Relaxed surfaces of HfGe (Pnma)

Miller indices refer to the conventional cell with roughly a = 7.1 Å, b = 3.9 Å, c = 5.3 Å. A slab's termination, or an adsorbate's site, needn't be the most stable one. Unless it was free, the lattice is the bulk crystal's, which may come from another functional.

A (001) slab (12 Ge and 12 Hf atoms), relaxed in r2SCAN:
24
Lattice="3.9141 0 0 0 6.9618 0 0 0 29.5538" pbc="T T F"
Ge 0.979 6.701 7.52
Hf 2.936 4.894 7.707
Ge 0.979 3.031 8.169
Hf 2.936 1.198 8.771
Hf 0.979 5.703 10.178
Ge 2.936 3.809 10.262
Ge 2.936 0.335 11.311
Hf 0.979 2.26 11.324
Hf 2.936 4.731 12.837
Ge 0.979 6.637 12.95
Ge 0.979 3.142 13.902
Hf 2.936 1.248 14.067
Hf 0.979 5.714 15.487
Ge 2.936 3.82 15.652
Ge 2.936 0.325 16.604
Hf 0.979 2.231 16.717
Hf 2.936 4.702 18.23
Ge 0.979 6.627 18.243
Ge 0.979 3.153 19.292
Hf 2.936 1.259 19.375
Hf 0.979 5.764 20.782
Ge 2.936 3.931 21.385
Hf 0.979 2.068 21.847
Ge 2.936 0.261 22.034

A (110) slab (12 Ge and 12 Hf atoms), relaxed in r2SCAN:
24
Lattice="5.3295 0 0 0 7.9867 0 0 0 24.7413" pbc="T T F"
Hf 4.795 3.42 7.902
Ge 2.141 4.292 7.863
Ge 4.517 0.825 8.079
Hf 2.018 1.67 8.859
Hf 3.386 6.519 9.277
Ge 0.802 7.27 9.342
Ge 3.432 3.934 10.104
Hf 0.703 4.758 10.395
Hf 4.63 1.571 10.878
Ge 1.808 2.413 11.425
Ge 4.541 6.985 11.676
Hf 1.957 7.743 12.038
Hf 3.373 4.707 12.703
Ge 0.789 5.466 13.065
Ge 3.521 2.051 13.317
Hf 0.7 2.893 13.864
Hf 4.627 7.693 14.346
Ge 1.898 0.531 14.637
Ge 4.528 5.181 15.399
Hf 1.944 5.932 15.465
Hf 3.312 2.794 15.882
Ge 0.812 3.639 16.662
Hf 0.534 1.044 16.84
Ge 3.188 0.172 16.878

A (211) slab (20 Ge and 20 Hf atoms), relaxed in r2SCAN:
40
Lattice="6.6124 0 0 -1.9787 9.3955 0 0 0 25.5669" pbc="T T F"
Ge 1.308 2.561 7.498
Hf 0.073 0.052 7.783
Ge 4.47 6.72 7.895
Ge 0.293 7.676 7.939
Ge 5.385 2.522 8.122
Hf 3.326 4.194 8.245
Hf 3.211 0.816 8.34
Hf 0.003 4.941 8.722
Hf 2.332 7.393 9.76
Ge 5.503 0.441 10.097
Hf 0.958 2.185 10.368
Ge 4.588 5.606 10.396
Ge 2.033 4.724 10.457
Hf -0.996 8.122 10.511
Ge 3.019 0.507 10.968
Hf 4.322 2.936 10.963
Hf 0.012 5.271 12.146
Ge 1.257 7.679 12.316
Hf 5.28 0.066 12.783
Ge -0.288 2.614 12.806
Ge 2.266 3.466 12.761
Hf 3.311 6.014 12.784
Ge -1.257 7.796 13.25
Hf 1.967 0.809 13.421
Hf 4.269 3.144 14.604
Ge -1.04 5.573 14.599
Ge -0.054 1.356 15.109
Hf 0.996 7.354 15.056
Ge 4.003 0.474 15.171
Hf 1.02 3.895 15.199
Ge 3.088 5.639 15.47
Hf 4.281 8.083 15.806
Hf 1.975 1.139 16.844
Hf 5.38 5.264 17.227
Hf 5.265 1.886 17.322
Ge 3.206 3.558 17.445
Ge -0.293 7.799 17.628
Ge 2.142 8.756 17.672
Hf 1.906 6.028 17.784
Ge 0.67 3.519 18.069
